Relaxed structures: I4/mmm WSi2(101) on I4/mmm La2O2Te(101)

6 cells of WSi2(101) on 3 of La2O2Te(101), with [1-5-1] along [1-3-1]; the film is strained by +3.0% and +1.3% in the plane and −0.8% along its normal. The learned potential PET-MAD placed the film on the substrate, for up to three pairs of terminations. DFT then relaxed up to 6 Å on each side of the interface, with the rest of the substrate held and the rest of the film rigid, and the same atoms of each slab alone.

The interface (30 La, 30 O, 48 Si, 15 Te and 24 W atoms), relaxed in r2SCAN+rVV10:
147
Lattice="-6.1695 -6.8511 0 6.1695 -6.8511 0 0 0 44.8" pbc="T T F"
La 0 -13.298 6.879
La -2.057 -6.447 6.879
La 2.056 -6.447 6.879
O -4.113 -5.447 7.016
O 0 -5.447 7.016
O 4.113 -5.447 7.016
Te -4.112 -8.894 7.939
Te 0.001 -8.894 7.939
Te 4.114 -8.894 7.939
O 0 -12.569 8.979
O -2.056 -5.718 8.979
O 2.057 -5.718 8.979
La -2.056 -11.399 9.231
La 2.057 -11.399 9.231
La 0 -4.548 9.231
La -2.057 -7.463 10.614
La 2.056 -7.463 10.614
La 0 -0.612 10.614
O -4.113 -6.273 10.915
O 0 -6.273 10.915
O 4.113 -6.273 10.915
Te 0 -9.998 11.888
Te -2.057 -3.147 11.888
Te 2.057 -3.147 11.888
O -2.057 -6.881 12.869
O 2.057 -6.881 12.869
O 0 -0.03 12.869
La -4.113 -5.741 13.227
La 0 -5.741 13.227
La 4.113 -5.741 13.227
La -2.056 -8.639 14.471
La 2.057 -8.639 14.471
La 0 -1.788 14.471
O -4.113 -7.499 14.83
O 0 -7.499 14.83
O 4.113 -7.499 14.83
Te 0 -11.233 15.811
Te -2.057 -4.382 15.811
Te 2.057 -4.382 15.811
O -2.057 -8.116 16.792
O 2.057 -8.116 16.792
O 0 -1.265 16.792
La -4.113 -6.976 17.151
La 0 -6.976 17.151
La 4.113 -6.976 17.151
La -2.057 -9.874 18.395
La 2.057 -9.874 18.395
La 0 -3.023 18.395
O -4.113 -8.733 18.754
O 0 -8.733 18.754
O 4.113 -8.733 18.754
Te 0 -12.467 19.734
Te -2.056 -5.617 19.734
Te 2.056 -5.617 19.734
O -2.059 -9.337 20.689
O 2.067 -9.336 20.699
O -0.004 -2.476 20.693
La -4.112 -8.171 21.027
La 4.115 -8.177 21.044
La 0.001 -8.198 21.055
La -2.079 -11.077 22.363
La 2.09 -11.077 22.377
La -0.005 -4.207 22.394
O 0.007 -9.965 22.615
O 2.042 -3.057 22.609
O -2.045 -3.049 22.646
Te -0.007 -13.57 23.722
Te -1.992 -6.792 23.668
Te 2.035 -6.783 23.758
O -2.098 -10.275 24.517
O 2.092 -10.306 24.554
O 0.005 -3.364 24.559
La 2.059 -2.368 24.814
La -0.003 -9.462 24.873
La -2.055 -2.427 24.895
Si 0.521 -12.369 27.509
Si 3.582 -6.668 27.527
Si -2.521 -8.956 27.618
Si 0.541 -7.781 27.616
Si -2.585 -4.404 27.579
Si 0.481 -3.273 27.577
W -0.385 -10.052 28.508
W 2.691 -8.916 28.508
W -3.48 -6.631 28.489
W -0.397 -5.489 28.507
W 2.684 -4.341 28.49
W -0.399 -0.916 28.468
Si 4.882 -5.447 29.334
Si 1.79 -11.161 29.361
Si -1.29 -7.729 29.384
Si 1.806 -6.582 29.374
Si -1.301 -3.159 29.368
Si 1.781 -2.02 29.35
Si -2.174 -10.029 30.347
Si 4.006 -7.732 30.334
Si -5.259 -6.598 30.329
Si -2.173 -5.455 30.346
Si 0.914 -4.31 30.343
Si 0.919 -8.881 30.356
W 0.024 -11.155 31.37
W 3.11 -10.011 31.373
W -3.06 -7.726 31.367
W 0.026 -6.583 31.374
W 3.112 -5.443 31.367
W 0.024 -2.017 31.365
Si -0.869 -8.852 32.314
Si 2.219 -7.708 32.314
Si 5.302 -6.569 32.31
Si -3.955 -5.428 32.313
Si -0.869 -4.283 32.315
Si 2.215 -3.142 32.313
Si -1.737 -11.145 33.294
Si 1.348 -10.003 33.294
Si -4.822 -7.719 33.294
Si -1.737 -6.578 33.294
Si 1.348 -5.436 33.294
Si -1.737 -2.01 33.294
W 0.457 -12.273 34.25
W -2.628 -8.847 34.25
W 0.457 -7.705 34.25
W 3.541 -6.563 34.25
W -2.628 -4.28 34.25
W 0.457 -3.138 34.25
Si -0.43 -9.978 35.269
Si 2.655 -8.836 35.269
Si -3.515 -6.552 35.269
Si -0.43 -5.41 35.269
Si 2.655 -4.269 35.269
Si -0.43 -0.843 35.269
Si 1.783 -11.136 36.249
Si -1.302 -7.711 36.249
Si 1.783 -6.569 36.249
Si 4.868 -5.427 36.249
Si -1.302 -3.143 36.249
Si 1.783 -2.002 36.249
W -2.197 -9.964 37.138
W 0.888 -8.822 37.138
W 3.972 -7.681 37.138
W -5.282 -6.539 37.138
W -2.197 -5.397 37.138
W 0.888 -4.255 37.138
Si -0.022 -11.05 38.023
Si 3.063 -9.908 38.023
Si -3.107 -7.624 38.023
Si -0.022 -6.482 38.023
Si 3.063 -5.34 38.023
Si -0.022 -1.915 38.023

The strained slab of I4/mmm WSi2(101) alone (48 Si and 24 W atoms), relaxed in r2SCAN+rVV10:
72
Lattice="-6.1695 -6.8511 0 6.1695 -6.8511 0 0 0 24" pbc="T T F"
Si 0.53 -12.407 6.764
Si -2.555 -8.982 6.764
Si 0.53 -7.84 6.764
Si 3.615 -6.698 6.764
Si -2.555 -4.415 6.764
Si 0.53 -3.273 6.764
W -0.388 -10.072 7.69
W 2.697 -8.93 7.69
W -3.473 -6.646 7.69
W -0.388 -5.505 7.69
W 2.697 -4.363 7.69
W -0.388 -0.937 7.69
Si 1.799 -11.171 8.551
Si -1.286 -7.745 8.551
Si 1.799 -6.603 8.551
Si 4.883 -5.461 8.551
Si -1.286 -3.178 8.551
Si 1.799 -2.036 8.551
Si -2.162 -10.036 9.534
Si 0.923 -8.894 9.534
Si 4.008 -7.752 9.534
Si -5.247 -6.61 9.534
Si -2.162 -5.468 9.534
Si 0.923 -4.327 9.534
W 0.035 -11.169 10.558
W 3.12 -10.027 10.558
W -3.05 -7.744 10.558
W 0.035 -6.602 10.558
W 3.12 -5.46 10.558
W 0.035 -2.034 10.558
Si -0.858 -8.869 11.509
Si 2.227 -7.727 11.509
Si 5.311 -6.585 11.509
Si -3.943 -5.443 11.509
Si -0.858 -4.302 11.509
Si 2.227 -3.16 11.509
Si -1.726 -11.164 12.487
Si 1.359 -10.022 12.487
Si -4.811 -7.738 12.487
Si -1.726 -6.596 12.487
Si 1.359 -5.455 12.487
Si -1.726 -2.029 12.487
W 0.468 -12.291 13.443
W -2.617 -8.866 13.443
W 0.468 -7.724 13.443
W 3.552 -6.582 13.443
W -2.617 -4.298 13.443
W 0.468 -3.156 13.443
Si -0.419 -9.997 14.462
Si 2.666 -8.855 14.462
Si -3.504 -6.571 14.462
Si -0.419 -5.429 14.462
Si 2.666 -4.287 14.462
Si -0.419 -0.862 14.462
Si 1.794 -11.155 15.442
Si -1.291 -7.73 15.442
Si 1.794 -6.588 15.442
Si 4.879 -5.446 15.442
Si -1.291 -3.162 15.442
Si 1.794 -2.02 15.442
W -2.186 -9.983 16.331
W 0.899 -8.841 16.331
W 3.983 -7.699 16.331
W -5.271 -6.558 16.331
W -2.186 -5.416 16.331
W 0.899 -4.274 16.331
Si -0.011 -11.068 17.216
Si 3.074 -9.927 17.216
Si -3.096 -7.643 17.216
Si -0.011 -6.501 17.216
Si 3.074 -5.359 17.216
Si -0.011 -1.934 17.216
